Relaxed structures from a DFT study of the reaction Si3H8(g) + H* → SiH3* + Si2H6(g) (exchange with a surface group; the molecule's Si atom gives one of its own H atoms to the leaving group, and takes the surface's) at a surface Si atom on H-covered Si0.5Ge0.5(001)-2×1, strained to the lattice of Si (−2.0%)

They can include metastable forms and reference structures, such as a clean host or a free molecule. Learned potentials proposed many of the starting structures, and made any amorphous part.

A slab (Ge55H56Si60), relaxed in r2SCAN+rVV10 with the first 64 atoms held:
171
Lattice="15.3748 0 0 0 15.3748 0 0 0 27.5" pbc="T T F"
H 1.922 0.803 6.033
H 5.766 0.766 6
H 9.609 0.803 6.033
H 13.453 0.766 6
H 1.922 3.04 6.033
H 9.609 3.04 6.033
H 5.766 3.078 6
H 13.453 3.078 6
H 1.922 4.647 6.033
H 5.766 4.647 6.033
H 9.609 4.61 6
H 13.453 4.61 6
H 1.922 6.884 6.033
H 5.766 6.884 6.033
H 9.609 6.921 6
H 13.453 6.921 6
H 1.922 8.453 6
H 5.766 8.453 6
H 9.609 8.453 6
H 13.453 8.491 6.033
H 13.453 10.728 6.033
H 1.922 10.765 6
H 5.766 10.765 6
H 9.609 10.765 6
H 1.922 12.335 6.033
H 5.766 12.335 6.033
H 9.609 12.297 6
H 13.453 12.335 6.033
H 1.922 14.571 6.033
H 5.766 14.571 6.033
H 9.609 14.609 6
H 13.453 14.571 6.033
Si 1.922 1.922 7.018
Ge 5.766 1.922 7.018
Si 9.609 1.922 7.018
Ge 13.453 1.922 7.018
Si 1.922 5.766 7.018
Si 5.766 5.766 7.018
Ge 9.609 5.766 7.018
Ge 13.453 5.766 7.018
Ge 1.922 9.609 7.018
Ge 5.766 9.609 7.018
Ge 9.609 9.609 7.018
Si 13.453 9.609 7.018
Si 1.922 13.453 7.018
Si 5.766 13.453 7.018
Ge 9.609 13.453 7.018
Si 13.453 13.453 7.018
Si 0 1.922 8.424
Ge 3.844 1.922 8.424
Si 7.687 1.922 8.424
Ge 11.531 1.922 8.424
Ge 0 5.766 8.424
Si 3.844 5.766 8.424
Ge 7.687 5.766 8.424
Ge 11.531 5.766 8.424
Ge 0 9.609 8.424
Si 3.844 9.609 8.424
Si 7.687 9.609 8.424
Si 11.531 9.609 8.424
Ge 0 13.453 8.424
Ge 3.844 13.453 8.424
Si 7.687 13.453 8.424
Si 11.531 13.453 8.424
Si 7.683 0.002 9.784
Si 15.342 0.029 9.811
Ge 7.655 3.818 9.835
Si 11.58 3.841 9.825
Ge 15.32 3.813 9.84
Si 3.868 3.869 9.789
Ge 3.846 7.691 9.817
Ge 7.682 7.715 9.845
Ge 11.549 7.719 9.843
Si 15.371 7.689 9.819
Ge 3.854 11.499 9.838
Si 7.688 11.528 9.782
Si 11.538 11.531 9.777
Si 15.362 11.529 9.819
Ge 3.843 0 9.869
Ge 11.561 15.344 9.858
Si 1.895 7.714 11.146
Si 1.89 11.508 11.144
Si 9.611 11.533 11.105
Si 9.575 15.362 11.149
Si 1.869 0.021 11.154
Ge 1.952 3.823 11.154
Ge 9.644 3.812 11.165
Si 9.615 7.725 11.187
Si 13.491 0.001 11.288
Ge 5.72 3.849 11.312
Si 13.422 3.811 11.292
Ge 5.758 7.7 11.334
Ge 13.498 7.706 11.3
Ge 5.81 11.518 11.296
Ge 13.445 11.544 11.258
Ge 5.807 15.371 11.302
Si 1.927 1.898 12.513
Si 9.598 1.877 12.506
Ge 1.915 5.796 12.517
Ge 9.627 5.787 12.529
Si 1.908 9.613 12.484
Si 9.602 9.645 12.481
Ge 1.9 13.449 12.487
Si 9.587 13.438 12.452
Si 13.444 1.906 12.681
Ge 13.488 5.73 12.743
Si 13.488 9.634 12.714
Si 13.487 13.476 12.693
Ge 5.726 1.92 12.796
Ge 5.764 5.772 12.811
Ge 5.77 9.616 12.829
Ge 5.78 13.442 12.793
Ge 11.45 13.458 13.946
Ge 0.065 1.949 14
Si 3.683 1.904 14.047
Ge 11.448 1.923 14.001
Si 0.096 9.616 13.973
Si 3.679 9.606 14.026
Si 7.849 9.629 14.045
Ge 11.464 9.598 13.98
Si 0.065 13.422 14.007
Si 3.714 13.443 14.031
Si 7.844 13.429 14.018
Ge 7.804 1.893 14.073
Si 0.108 5.771 14.052
Ge 3.724 5.802 14.132
Ge 7.811 5.791 14.128
Ge 11.473 5.766 14.099
Si 0.639 7.719 15.24
Si 0.635 11.515 15.235
Ge 3.081 3.808 15.349
Si 10.888 3.821 15.314
Si 0.648 3.865 15.291
Si 10.871 7.718 15.298
Si 3.033 7.753 15.299
Si 8.484 7.752 15.294
Ge 3.075 11.529 15.29
Si 8.419 11.54 15.267
Ge 10.851 11.536 15.29
Ge 0.635 15.342 15.294
Si 8.404 15.311 15.289
Ge 3.123 15.351 15.313
Ge 10.835 15.356 15.307
Ge 8.46 3.824 15.392
H 5.743 6.124 16.628
H 0.07 7.757 16.62
H 5.813 9.519 16.591
H 0.06 11.494 16.612
H 7.85 11.571 16.646
H 0.06 3.835 16.662
H 11.482 3.758 16.681
H 3.505 7.816 16.714
H 7.981 7.782 16.698
H 11.423 7.793 16.682
H 3.624 11.519 16.722
H 11.452 11.565 16.702
H 7.84 15.279 16.67
H 11.441 15.318 16.717
H 0.051 15.357 16.714
H 3.682 15.351 16.743
H 3.64 3.761 16.778
H 7.901 3.794 16.822
Si 5.793 6.669 18.013
Si 5.825 9.02 17.997
H 8.948 9.567 18.428
H 7.013 6.131 18.671
H 4.593 9.531 18.66
H 4.602 6.173 18.751
Si 7.682 9.862 19.149
H 7.576 11.331 19.34
H 7.744 9.218 20.488

A slab (Ge55H56Si60), relaxed in r2SCAN+rVV10 with the first 64 atoms held:
171
Lattice="15.3748 0 0 0 15.3748 0 0 0 27.5" pbc="T T F"
H 1.922 0.803 6.033
H 5.766 0.766 6
H 9.609 0.803 6.033
H 13.453 0.766 6
H 1.922 3.04 6.033
H 9.609 3.04 6.033
H 5.766 3.078 6
H 13.453 3.078 6
H 1.922 4.647 6.033
H 5.766 4.647 6.033
H 9.609 4.61 6
H 13.453 4.61 6
H 1.922 6.884 6.033
H 5.766 6.884 6.033
H 9.609 6.921 6
H 13.453 6.921 6
H 1.922 8.453 6
H 5.766 8.453 6
H 9.609 8.453 6
H 13.453 8.491 6.033
H 13.453 10.728 6.033
H 1.922 10.765 6
H 5.766 10.765 6
H 9.609 10.765 6
H 1.922 12.335 6.033
H 5.766 12.335 6.033
H 9.609 12.297 6
H 13.453 12.335 6.033
H 1.922 14.571 6.033
H 5.766 14.571 6.033
H 9.609 14.609 6
H 13.453 14.571 6.033
Si 1.922 1.922 7.018
Ge 5.766 1.922 7.018
Si 9.609 1.922 7.018
Ge 13.453 1.922 7.018
Si 1.922 5.766 7.018
Si 5.766 5.766 7.018
Ge 9.609 5.766 7.018
Ge 13.453 5.766 7.018
Ge 1.922 9.609 7.018
Ge 5.766 9.609 7.018
Ge 9.609 9.609 7.018
Si 13.453 9.609 7.018
Si 1.922 13.453 7.018
Si 5.766 13.453 7.018
Ge 9.609 13.453 7.018
Si 13.453 13.453 7.018
Si 0 1.922 8.424
Ge 3.844 1.922 8.424
Si 7.687 1.922 8.424
Ge 11.531 1.922 8.424
Ge 0 5.766 8.424
Si 3.844 5.766 8.424
Ge 7.687 5.766 8.424
Ge 11.531 5.766 8.424
Ge 0 9.609 8.424
Si 3.844 9.609 8.424
Si 7.687 9.609 8.424
Si 11.531 9.609 8.424
Ge 0 13.453 8.424
Ge 3.844 13.453 8.424
Si 7.687 13.453 8.424
Si 11.531 13.453 8.424
Si 7.684 0.002 9.783
Si 15.34 0.029 9.808
Ge 7.656 3.818 9.835
Si 11.58 3.842 9.827
Ge 15.319 3.814 9.841
Si 3.867 3.87 9.789
Ge 3.846 7.69 9.818
Ge 7.682 7.714 9.846
Ge 11.549 7.718 9.844
Si 15.373 7.688 9.82
Ge 3.854 11.499 9.838
Si 7.689 11.528 9.781
Si 11.539 11.531 9.778
Si 15.361 11.528 9.819
Ge 3.844 0 9.868
Ge 11.559 15.344 9.858
Si 1.867 0.021 11.148
Si 1.896 7.713 11.147
Si 1.89 11.506 11.143
Si 9.612 11.533 11.104
Si 9.574 15.362 11.15
Ge 1.951 3.825 11.155
Ge 9.643 3.815 11.168
Si 9.615 7.724 11.187
Si 13.49 0.001 11.286
Ge 5.721 3.849 11.31
Si 13.422 3.815 11.296
Ge 5.758 7.698 11.336
Ge 13.5 7.706 11.301
Ge 5.811 11.519 11.293
Ge 13.446 11.541 11.261
Ge 5.808 15.371 11.3
Si 1.924 1.896 12.508
Si 9.598 1.878 12.505
Ge 1.917 5.796 12.522
Ge 9.624 5.791 12.535
Si 1.91 9.612 12.486
Si 9.604 9.644 12.479
Ge 1.897 13.45 12.481
Si 9.586 13.438 12.453
Si 13.443 1.906 12.678
Si 13.49 9.629 12.72
Si 13.487 13.477 12.69
Ge 5.728 1.919 12.793
Ge 13.489 5.735 12.75
Ge 5.766 5.769 12.811
Ge 5.771 9.619 12.824
Ge 5.782 13.442 12.791
Ge 11.451 13.459 13.943
Ge 0.063 1.948 13.996
Si 3.682 1.899 14.036
Ge 11.449 1.923 13.998
Si 0.101 9.612 13.979
Si 3.684 9.608 14.025
Si 7.849 9.632 14.039
Ge 11.462 9.592 13.982
Si 0.064 13.422 14.004
Si 3.713 13.445 14.021
Si 7.844 13.428 14.022
Ge 7.805 1.893 14.073
Si 0.112 5.775 14.06
Ge 3.729 5.799 14.136
Ge 7.808 5.794 14.136
Ge 11.47 5.773 14.105
Si 0.635 11.517 15.232
Ge 3.077 3.797 15.341
Si 10.891 3.82 15.312
Si 0.647 3.862 15.289
Si 0.659 7.72 15.252
Si 10.852 7.721 15.307
Si 3.059 7.754 15.308
Si 8.46 7.76 15.309
Ge 3.074 11.536 15.281
Si 8.424 11.537 15.269
Ge 10.855 11.537 15.283
Ge 0.636 15.342 15.29
Ge 3.123 15.349 15.307
Si 8.405 15.312 15.29
Ge 10.836 15.357 15.306
Ge 8.465 3.823 15.392
H 0.082 7.76 16.629
H 0.065 11.499 16.611
H 0.064 3.828 16.662
H 11.485 3.754 16.679
H 5.743 5.865 16.738
H 3.564 7.819 16.711
H 7.926 7.815 16.701
H 11.412 7.797 16.689
H 3.621 11.551 16.714
H 7.872 11.551 16.655
H 11.454 11.566 16.697
H 3.683 15.346 16.736
H 7.842 15.28 16.671
H 11.443 15.319 16.715
H 0.053 15.356 16.711
H 3.633 3.72 16.769
H 7.916 3.787 16.825
H 5.756 9.612 16.798
Si 5.496 5.81 18.205
Si 5.575 9.645 18.275
H 4.029 5.779 18.435
H 4.123 9.75 18.569
H 6.086 4.555 18.736
H 6.255 10.854 18.808
H 7.878 7.654 19.238
Si 6.392 7.692 19.266
H 5.963 7.677 20.692

A slab (Ge55H56Si60), relaxed in r2SCAN+rVV10 with the first 64 atoms held:
171
Lattice="15.3748 0 0 0 15.3748 0 0 0 27.5" pbc="T T F"
H 1.922 0.803 6.033
H 5.766 0.766 6
H 9.609 0.803 6.033
H 13.453 0.766 6
H 1.922 3.04 6.033
H 9.609 3.04 6.033
H 5.766 3.078 6
H 13.453 3.078 6
H 1.922 4.647 6.033
H 5.766 4.647 6.033
H 9.609 4.61 6
H 13.453 4.61 6
H 1.922 6.884 6.033
H 5.766 6.884 6.033
H 9.609 6.921 6
H 13.453 6.921 6
H 1.922 8.453 6
H 5.766 8.453 6
H 9.609 8.453 6
H 13.453 8.491 6.033
H 13.453 10.728 6.033
H 1.922 10.765 6
H 5.766 10.765 6
H 9.609 10.765 6
H 1.922 12.335 6.033
H 5.766 12.335 6.033
H 9.609 12.297 6
H 13.453 12.335 6.033
H 1.922 14.571 6.033
H 5.766 14.571 6.033
H 9.609 14.609 6
H 13.453 14.571 6.033
Si 1.922 1.922 7.018
Ge 5.766 1.922 7.018
Si 9.609 1.922 7.018
Ge 13.453 1.922 7.018
Si 1.922 5.766 7.018
Si 5.766 5.766 7.018
Ge 9.609 5.766 7.018
Ge 13.453 5.766 7.018
Ge 1.922 9.609 7.018
Ge 5.766 9.609 7.018
Ge 9.609 9.609 7.018
Si 13.453 9.609 7.018
Si 1.922 13.453 7.018
Si 5.766 13.453 7.018
Ge 9.609 13.453 7.018
Si 13.453 13.453 7.018
Si 0 1.922 8.424
Ge 3.844 1.922 8.424
Si 7.687 1.922 8.424
Ge 11.531 1.922 8.424
Ge 0 5.766 8.424
Si 3.844 5.766 8.424
Ge 7.687 5.766 8.424
Ge 11.531 5.766 8.424
Ge 0 9.609 8.424
Si 3.844 9.609 8.424
Si 7.687 9.609 8.424
Si 11.531 9.609 8.424
Ge 0 13.453 8.424
Ge 3.844 13.453 8.424
Si 7.687 13.453 8.424
Si 11.531 13.453 8.424
Si 7.684 0.002 9.783
Si 15.342 0.029 9.811
Ge 7.656 3.817 9.834
Si 11.584 3.841 9.825
Ge 15.319 3.814 9.842
Si 3.865 3.869 9.787
Ge 3.845 7.691 9.817
Ge 7.683 7.715 9.845
Ge 11.549 7.72 9.845
Si 15.369 7.689 9.82
Ge 3.852 11.499 9.838
Si 7.689 11.528 9.781
Si 11.539 11.53 9.779
Si 15.359 11.528 9.821
Ge 3.842 0.001 9.868
Ge 11.563 15.345 9.858
Si 1.893 7.714 11.145
Si 1.889 11.507 11.145
Si 9.612 11.532 11.106
Si 9.576 15.364 11.146
Si 1.869 0.02 11.154
Ge 1.951 3.824 11.156
Ge 9.646 3.811 11.162
Si 9.615 7.728 11.189
Si 13.492 0.002 11.289
Ge 5.718 3.845 11.304
Si 13.423 3.815 11.298
Ge 5.758 7.701 11.331
Ge 13.498 7.707 11.305
Ge 5.81 11.52 11.291
Ge 13.445 11.539 11.266
Ge 5.807 15.371 11.299
Si 9.589 13.44 12.447
Si 1.927 1.898 12.514
Si 9.599 1.878 12.505
Ge 1.915 5.798 12.519
Ge 9.633 5.786 12.523
Si 1.906 9.611 12.485
Si 9.599 9.647 12.489
Ge 1.901 13.448 12.488
Si 13.444 1.907 12.684
Si 13.485 9.628 12.729
Si 13.489 13.476 12.694
Ge 5.726 1.919 12.792
Ge 13.49 5.735 12.755
Ge 5.76 5.767 12.796
Ge 5.77 9.621 12.823
Ge 5.78 13.443 12.789
Ge 11.45 13.46 13.943
Ge 0.066 1.949 14.001
Si 3.684 1.903 14.044
Ge 11.447 1.926 14.003
Si 0.102 9.611 13.984
Si 3.681 9.605 14.019
Si 7.841 9.636 14.05
Ge 11.455 9.594 13.997
Si 0.067 13.421 14.01
Si 3.717 13.442 14.031
Si 7.845 13.433 14.009
Ge 7.804 1.894 14.07
Si 0.115 5.777 14.063
Ge 3.729 5.803 14.127
Ge 7.807 5.782 14.105
Ge 11.467 5.77 14.108
Si 0.641 11.514 15.238
Ge 3.085 3.807 15.345
Si 10.883 3.822 15.318
Si 0.652 3.864 15.292
Si 0.667 7.72 15.257
Si 8.445 7.74 15.286
Si 10.839 7.714 15.312
Si 3.07 7.754 15.312
Ge 3.082 11.526 15.288
Ge 10.847 11.544 15.292
Si 8.414 11.552 15.27
Ge 0.638 15.342 15.295
Si 8.403 15.311 15.285
Ge 3.126 15.351 15.313
Ge 10.833 15.357 15.305
Ge 8.455 3.827 15.389
H 0.089 7.759 16.633
H 0.07 11.494 16.616
H 7.842 11.608 16.645
H 0.069 3.832 16.665
H 11.475 3.758 16.686
H 7.874 7.729 16.663
H 3.589 7.819 16.71
H 11.396 7.783 16.695
H 3.637 11.507 16.719
H 11.451 11.583 16.703
H 7.836 15.277 16.665
H 11.439 15.317 16.716
H 0.055 15.358 16.716
H 3.686 15.353 16.742
H 3.645 3.76 16.774
H 7.888 3.802 16.815
H 6.074 9.643 17.197
H 9.461 9.744 17.67
H 9.348 6.122 18.243
Si 6.449 9.151 18.549
H 5.948 7.758 18.688
Si 8.778 9.199 18.876
Si 9.634 7.073 19.35
H 11.103 7.124 19.561
H 5.765 9.996 19.562
H 9.108 10.105 20.012
H 8.997 6.551 20.588

A slab (Ge55H50Si58), relaxed in r2SCAN+rVV10 with the first 64 atoms held:
163
Lattice="15.3748 0 0 0 15.3748 0 0 0 27.5" pbc="T T F"
H 1.922 0.803 6.033
H 5.766 0.766 6
H 9.609 0.803 6.033
H 13.453 0.766 6
H 1.922 3.04 6.033
H 9.609 3.04 6.033
H 5.766 3.078 6
H 13.453 3.078 6
H 1.922 4.647 6.033
H 5.766 4.647 6.033
H 9.609 4.61 6
H 13.453 4.61 6
H 1.922 6.884 6.033
H 5.766 6.884 6.033
H 9.609 6.921 6
H 13.453 6.921 6
H 1.922 8.453 6
H 5.766 8.453 6
H 9.609 8.453 6
H 13.453 8.491 6.033
H 13.453 10.728 6.033
H 1.922 10.765 6
H 5.766 10.765 6
H 9.609 10.765 6
H 1.922 12.335 6.033
H 5.766 12.335 6.033
H 9.609 12.297 6
H 13.453 12.335 6.033
H 1.922 14.571 6.033
H 5.766 14.571 6.033
H 9.609 14.609 6
H 13.453 14.571 6.033
Si 1.922 1.922 7.018
Ge 5.766 1.922 7.018
Si 9.609 1.922 7.018
Ge 13.453 1.922 7.018
Si 1.922 5.766 7.018
Si 5.766 5.766 7.018
Ge 9.609 5.766 7.018
Ge 13.453 5.766 7.018
Ge 1.922 9.609 7.018
Ge 5.766 9.609 7.018
Ge 9.609 9.609 7.018
Si 13.453 9.609 7.018
Si 1.922 13.453 7.018
Si 5.766 13.453 7.018
Ge 9.609 13.453 7.018
Si 13.453 13.453 7.018
Si 0 1.922 8.424
Ge 3.844 1.922 8.424
Si 7.687 1.922 8.424
Ge 11.531 1.922 8.424
Ge 0 5.766 8.424
Si 3.844 5.766 8.424
Ge 7.687 5.766 8.424
Ge 11.531 5.766 8.424
Ge 0 9.609 8.424
Si 3.844 9.609 8.424
Si 7.687 9.609 8.424
Si 11.531 9.609 8.424
Ge 0 13.453 8.424
Ge 3.844 13.453 8.424
Si 7.687 13.453 8.424
Si 11.531 13.453 8.424
Si 7.684 0.002 9.784
Si 15.341 0.028 9.811
Ge 7.656 3.818 9.835
Si 11.581 3.842 9.826
Ge 15.318 3.814 9.842
Si 3.867 3.869 9.789
Ge 3.845 7.69 9.816
Ge 7.683 7.714 9.844
Ge 11.55 7.718 9.844
Si 15.37 7.688 9.819
Ge 3.854 11.499 9.838
Si 7.69 11.529 9.781
Si 11.54 11.531 9.778
Si 15.36 11.529 9.82
Ge 3.843 0 9.868
Ge 11.561 15.344 9.859
Si 1.893 7.713 11.144
Si 1.89 11.508 11.143
Si 9.613 11.535 11.103
Si 1.869 0.02 11.154
Ge 1.951 3.824 11.155
Ge 9.644 3.814 11.166
Si 9.615 7.723 11.186
Si 9.575 15.362 11.15
Si 13.49 0 11.29
Ge 5.721 3.847 11.309
Si 13.422 3.814 11.298
Ge 5.758 7.699 11.33
Ge 13.498 7.707 11.303
Ge 5.811 11.52 11.292
Ge 13.446 11.541 11.264
Ge 5.807 15.371 11.3
Si 1.926 1.898 12.513
Si 9.598 1.878 12.505
Ge 1.914 5.797 12.519
Ge 9.626 5.789 12.532
Si 1.906 9.611 12.481
Si 9.605 9.646 12.475
Ge 1.9 13.448 12.487
Si 9.587 13.438 12.454
Si 13.443 1.907 12.682
Si 13.488 9.63 12.724
Si 13.487 13.475 12.696
Ge 5.726 1.919 12.793
Ge 13.487 5.735 12.753
Ge 5.764 5.77 12.804
Ge 5.772 9.617 12.82
Ge 5.781 13.443 12.791
Ge 11.448 13.457 13.949
Ge 0.065 1.949 13.999
Si 3.683 1.903 14.044
Ge 11.446 1.925 14.002
Si 0.102 9.611 13.98
Si 3.682 9.603 14.015
Si 7.851 9.628 14.031
Ge 11.456 9.594 13.985
Si 0.067 13.42 14.009
Si 3.716 13.442 14.029
Si 7.842 13.429 14.019
Ge 7.803 1.895 14.07
Si 0.112 5.776 14.061
Ge 3.727 5.803 14.127
Ge 7.808 5.799 14.128
Ge 11.465 5.772 14.109
Si 0.642 11.513 15.236
Ge 3.083 3.807 15.345
Si 10.882 3.821 15.316
Si 0.65 3.864 15.291
Si 0.663 7.72 15.253
Si 10.839 7.721 15.306
Si 3.064 7.755 15.309
Si 8.444 7.764 15.327
Ge 3.082 11.525 15.284
Si 8.41 11.535 15.265
Ge 10.844 11.535 15.289
Ge 0.637 15.342 15.294
Si 8.402 15.313 15.288
Ge 3.124 15.351 15.312
Ge 10.833 15.358 15.308
Ge 8.455 3.827 15.39
H 0.085 7.76 16.629
H 0.072 11.492 16.615
H 7.842 11.547 16.645
H 0.065 3.831 16.663
H 11.475 3.755 16.684
H 3.577 7.822 16.708
H 11.4 7.798 16.688
H 3.64 11.504 16.714
H 11.44 11.556 16.704
H 7.837 15.284 16.669
H 11.438 15.322 16.718
H 0.054 15.358 16.715
H 3.684 15.352 16.741
H 3.642 3.761 16.774
H 7.897 3.789 16.82
Si 7.616 7.845 17.506
H 6.134 7.959 17.494
H 7.994 6.607 18.236
H 8.178 9.013 18.233
